Relaxed crystal structures

Bi3AsSe2 (C2/c), relaxed in r2SCAN+rVV10:
{"group": "C2/c", "cell": {"a": 6.968, "b": 13.871, "c": 7.427, "beta": 113.91}, "sites": [["Bi", "4c", 0.25, 0.25, 0], ["Bi", "8f", 0.2392, 0.0779, 0.4997], ["As", "4e", 0, 0.9184, 0.25], ["Se", "4e", 0, 0.2452, 0.25], ["Se", "4e", 0, 0.584, 0.25]]}

WAs2 (C2/m), relaxed in r2SCAN+rVV10:
{"group": "C2/m", "cell": {"a": 9.055, "b": 3.332, "c": 7.693, "beta": 119.39}, "sites": [["W", "4i", 0.1527, 0, 0.2014], ["As", "4i", 0.1448, 0, 0.5317], ["As", "4i", 0.4033, 0, 0.1072]]}

PaAsSe (P4/nmm), relaxed in r2SCAN+rVV10:
{"group": "P4/nmm", "origin": 2, "cell": {"a": 4.018, "c": 8.376}, "sites": [["Pa", "2c", 0.25, 0.25, 0.2657], ["Se", "2c", 0.25, 0.25, 0.6324], ["As", "2a", 0.75, 0.25, 0]]}

PaAsSe (P4/nmm), relaxed in PBEsol:
{"group": "P4/nmm", "origin": 2, "cell": {"a": 3.964, "c": 8.17}, "sites": [["Pa", "2c", 0.25, 0.25, 0.2718], ["Se", "2c", 0.25, 0.25, 0.6387], ["As", "2a", 0.75, 0.25, 0]]}

TaW2As3 (P-6m2), relaxed in r2SCAN+rVV10:
{"group": "P-6m2", "cell": {"a": 3.348, "c": 10.138}, "sites": [["Ta", "1a", 0, 0, 0], ["W", "2g", 0, 0, 0.3365], ["As", "2h", "1/3", "2/3", 0.172], ["As", "1d", "1/3", "2/3", 0.5]]}

SrIrAs (P4/nmm), relaxed in r2SCAN+rVV10:
{"group": "P4/nmm", "origin": 2, "cell": {"a": 4.071, "c": 8.751}, "sites": [["Ir", "2a", 0.75, 0.25, 0], ["As", "2c", 0.25, 0.25, 0.1643], ["Sr", "2c", 0.25, 0.25, 0.6952]]}

IrZnAs (C2/m), relaxed in r2SCAN:
{"group": "C2/m", "cell": {"a": 8.801, "b": 3.707, "c": 7.18, "beta": 122.89}, "sites": [["Ir", "4i", 0.1516, 0, 0.2088], ["As", "4i", 0.1603, 0, 0.5603], ["Zn", "4i", 0.3875, 0, 0.0838]]}

MgIrAs (C2/m), relaxed in r2SCAN+rVV10:
{"group": "C2/m", "cell": {"a": 9.343, "b": 3.934, "c": 6.938, "beta": 125.75}, "sites": [["Ir", "4i", 0.1546, 0, 0.2065], ["As", "4i", 0.1638, 0, 0.5712], ["Mg", "4i", 0.4124, 0, 0.131]]}

PtCuAs (C2/m), relaxed in r2SCAN:
{"group": "C2/m", "cell": {"a": 7.229, "b": 4.283, "c": 7.603, "beta": 124.83}, "sites": [["Pt", "4i", 0.1291, 0, 0.216], ["As", "4i", 0.2097, 0, 0.6027], ["Cu", "4i", 0.3386, 0, 0.0118]]}

OsGaAs (C2/m), relaxed in r2SCAN+rVV10:
{"group": "C2/m", "cell": {"a": 9.262, "b": 3.14, "c": 7.697, "beta": 122.63}, "sites": [["Os", "4i", 0.1646, 0, 0.2161], ["As", "4i", 0.1365, 0, 0.5234], ["Ga", "4i", 0.3887, 0, 0.0944]]}

IrPt3Cu4As (Amm2), relaxed in r2SCAN:
{"group": "Amm2", "cell": {"a": 3.973, "b": 4.02, "c": 15.749}, "sites": [["As", "2a", 0, 0, 0], ["Ir", "2b", 0.5, 0, 0.0907], ["Pt", "2a", 0, 0, 0.5954], ["Pt", "2b", 0.5, 0, 0.8997], ["Pt", "2a", 0, 0, 0.3996], ["Cu", "2a", 0, 0, 0.2029], ["Cu", "2b", 0.5, 0, 0.6993], ["Cu", "2b", 0.5, 0, 0.2908], ["Cu", "2a", 0, 0, 0.7896]]}

IrPt3Cu2Au2As (Amm2), relaxed in r2SCAN+rVV10:
{"group": "Amm2", "cell": {"a": 3.944, "b": 4.008, "c": 17.217}, "sites": [["As", "2a", 0, 0, 0], ["Ir", "2b", 0.5, 0, 0.0833], ["Pt", "2a", 0, 0, 0.5879], ["Pt", "2b", 0.5, 0, 0.9103], ["Pt", "2a", 0, 0, 0.4113], ["Cu", "2a", 0, 0, 0.187], ["Cu", "2b", 0.5, 0, 0.6841], ["Au", "2b", 0.5, 0, 0.2874], ["Au", "2a", 0, 0, 0.7889]]}

IrPd2PtCu4As (Amm2), relaxed in r2SCAN+rVV10:
{"group": "Amm2", "cell": {"a": 3.963, "b": 4.052, "c": 15.38}, "sites": [["As", "2a", 0, 0, 0], ["Ir", "2b", 0.5, 0, 0.0917], ["Pd", "2a", 0, 0, 0.5931], ["Pt", "2b", 0.5, 0, 0.8991], ["Pd", "2a", 0, 0, 0.402], ["Cu", "2a", 0, 0, 0.2027], ["Cu", "2b", 0.5, 0, 0.6996], ["Cu", "2b", 0.5, 0, 0.2906], ["Cu", "2a", 0, 0, 0.7896]]}

IrPt3Cu4As (Amm2), relaxed in r2SCAN:
{"group": "Amm2", "cell": {"a": 3.748, "b": 3.765, "c": 18.128}, "sites": [["As", "2a", 0, 0, 0], ["Ir", "2b", 0.5, 0, 0.0821], ["Pt", "2b", 0.5, 0, 0.6918], ["Pt", "2b", 0.5, 0, 0.2979], ["Pt", "2b", 0.5, 0, 0.9112], ["Cu", "2a", 0, 0, 0.592], ["Cu", "2a", 0, 0, 0.1929], ["Cu", "2a", 0, 0, 0.7993], ["Cu", "2a", 0, 0, 0.3992]]}

IrPt3Ag4As (Amm2), relaxed in r2SCAN+rVV10:
{"group": "Amm2", "cell": {"a": 3.909, "b": 4.027, "c": 18.541}, "sites": [["As", "2a", 0, 0, 0], ["Ir", "2b", 0.5, 0, 0.0765], ["Pt", "2a", 0, 0, 0.581], ["Pt", "2b", 0.5, 0, 0.915], ["Pt", "2a", 0, 0, 0.4173], ["Ag", "2a", 0, 0, 0.1913], ["Ag", "2b", 0.5, 0, 0.69], ["Ag", "2b", 0.5, 0, 0.3039], ["Ag", "2a", 0, 0, 0.8035]]}
